Relaxed structures: P63/mmc Mg(10-10) on Fm-3m Cu(100)

4 cells of Mg(10-10) on 10 of Cu(100), with [0001] along [011]; the film is strained by +0.4% and −3.6% in the plane and +0.9% along its normal. The learned potential PET-MAD placed the film on the substrate, for up to three pairs of terminations. DFT then relaxed up to 6 Å on each side of the interface, with the rest of the substrate held and the rest of the film rigid, and the same atoms of each slab alone.

The interface (Cu70Mg40), relaxed in r2SCAN+rVV10:
110
Lattice="5.0479 0 0 0 12.6197 0 0 0 38.4" pbc="T T F"
Cu 0 2.523 7.182
Cu 2.524 2.523 7.182
Cu 0 5.047 7.182
Cu 2.524 5.047 7.182
Cu 0 7.571 7.182
Cu 2.524 7.571 7.182
Cu 0 10.095 7.182
Cu 2.524 10.095 7.182
Cu 0 12.618 7.182
Cu 2.524 12.618 7.182
Cu 1.261 1.261 8.9
Cu 3.785 1.261 8.9
Cu 1.261 3.784 8.9
Cu 3.785 3.784 8.9
Cu 1.261 6.308 8.9
Cu 3.785 6.308 8.9
Cu 1.261 8.832 8.9
Cu 3.785 8.832 8.9
Cu 1.261 11.356 8.9
Cu 3.785 11.356 8.9
Cu 0.001 0.001 10.678
Cu 2.525 0.001 10.678
Cu 0.001 2.525 10.678
Cu 2.525 2.525 10.678
Cu 0.001 5.049 10.678
Cu 2.525 5.049 10.678
Cu 0.001 7.573 10.678
Cu 2.525 7.573 10.678
Cu 0.001 10.097 10.678
Cu 2.525 10.097 10.678
Cu 1.262 1.262 12.431
Cu 3.786 1.262 12.431
Cu 1.262 3.786 12.431
Cu 3.786 3.786 12.431
Cu 1.262 6.31 12.431
Cu 3.786 6.31 12.431
Cu 1.262 8.834 12.431
Cu 3.786 8.834 12.431
Cu 1.262 11.358 12.431
Cu 3.786 11.358 12.431
Cu 0.006 2.525 14.176
Cu 2.518 2.525 14.176
Cu 0.007 5.065 14.194
Cu 2.518 5.065 14.193
Cu 0.005 7.583 14.216
Cu 2.518 7.583 14.216
Cu 0.005 10.083 14.215
Cu 2.518 10.083 14.215
Cu 0.006 12.604 14.191
Cu 2.517 12.604 14.191
Cu 1.262 1.271 15.949
Cu 3.786 1.258 15.896
Cu 3.787 3.792 15.9
Cu 1.264 3.777 15.952
Cu 1.262 6.309 15.997
Cu 3.786 6.326 15.966
Cu 1.262 8.834 16.037
Cu 3.786 8.834 16.018
Cu 3.785 11.341 15.958
Cu 1.261 11.36 15.992
Cu 2.556 0.047 17.702
Cu 5.012 0.045 17.702
Cu 2.583 2.523 17.692
Cu 4.993 2.521 17.689
Cu 2.557 5.002 17.711
Cu 5.019 4.999 17.71
Cu 2.533 7.536 17.808
Cu 5.037 7.534 17.808
Cu 2.534 10.14 17.804
Cu 5.037 10.138 17.803
Mg 1.261 5.846 19.733
Mg 1.261 8.853 19.732
Mg 1.261 11.871 19.734
Mg 1.262 2.567 19.818
Mg 3.785 0.997 19.986
Mg 3.785 4.105 20.004
Mg 3.785 7.272 20.241
Mg 3.785 10.453 20.231
Mg 1.256 0.944 22.301
Mg 1.256 4.163 22.307
Mg 1.257 7.3 22.348
Mg 1.257 10.421 22.346
Mg 3.78 2.551 22.992
Mg 3.78 5.693 23.063
Mg 3.781 8.863 23.1
Mg 3.78 12.032 23.057
Mg 1.256 2.552 24.986
Mg 1.256 5.707 24.986
Mg 1.256 8.862 24.986
Mg 1.256 12.017 24.986
Mg 3.78 0.975 25.901
Mg 3.78 4.13 25.901
Mg 3.78 7.285 25.901
Mg 3.78 10.44 25.901
Mg 1.26 0.974 27.753
Mg 1.26 4.129 27.753
Mg 1.26 7.284 27.753
Mg 1.26 10.439 27.753
Mg 3.782 2.551 28.633
Mg 3.782 5.706 28.633
Mg 3.782 8.861 28.633
Mg 3.782 12.016 28.633
Mg 1.261 2.546 30.535
Mg 1.261 5.701 30.535
Mg 1.261 8.856 30.535
Mg 1.261 12.011 30.535
Mg 3.785 0.97 31.355
Mg 3.785 4.125 31.355
Mg 3.785 7.28 31.355
Mg 3.785 10.435 31.355

The strained slab of P63/mmc Mg(10-10) alone (Mg40), relaxed in r2SCAN+rVV10:
40
Lattice="5.0479 0 0 0 12.6197 0 0 0 25.6" pbc="T T F"
Mg 1.256 2.551 6.82
Mg 1.256 5.706 6.82
Mg 1.256 8.861 6.82
Mg 1.256 12.016 6.82
Mg 3.78 0.974 7.642
Mg 3.78 4.128 7.642
Mg 3.78 7.283 7.642
Mg 3.78 10.438 7.642
Mg 1.254 0.975 9.577
Mg 1.254 4.13 9.577
Mg 1.254 7.285 9.577
Mg 1.254 10.44 9.577
Mg 3.778 2.552 10.471
Mg 3.778 5.707 10.471
Mg 3.778 8.862 10.471
Mg 3.778 12.017 10.471
Mg 1.252 2.552 12.341
Mg 1.252 5.707 12.341
Mg 1.252 8.862 12.341
Mg 1.252 12.017 12.341
Mg 3.776 0.975 13.256
Mg 3.776 4.13 13.256
Mg 3.776 7.284 13.256
Mg 3.776 10.439 13.256
Mg 1.256 0.974 15.108
Mg 1.256 4.129 15.108
Mg 1.256 7.284 15.108
Mg 1.256 10.439 15.108
Mg 3.778 2.551 15.988
Mg 3.778 5.706 15.988
Mg 3.778 8.861 15.988
Mg 3.778 12.016 15.988
Mg 1.256 2.546 17.89
Mg 1.256 5.701 17.89
Mg 1.256 8.856 17.89
Mg 1.256 12.011 17.89
Mg 3.78 0.97 18.71
Mg 3.78 4.125 18.71
Mg 3.78 7.28 18.71
Mg 3.78 10.434 18.71
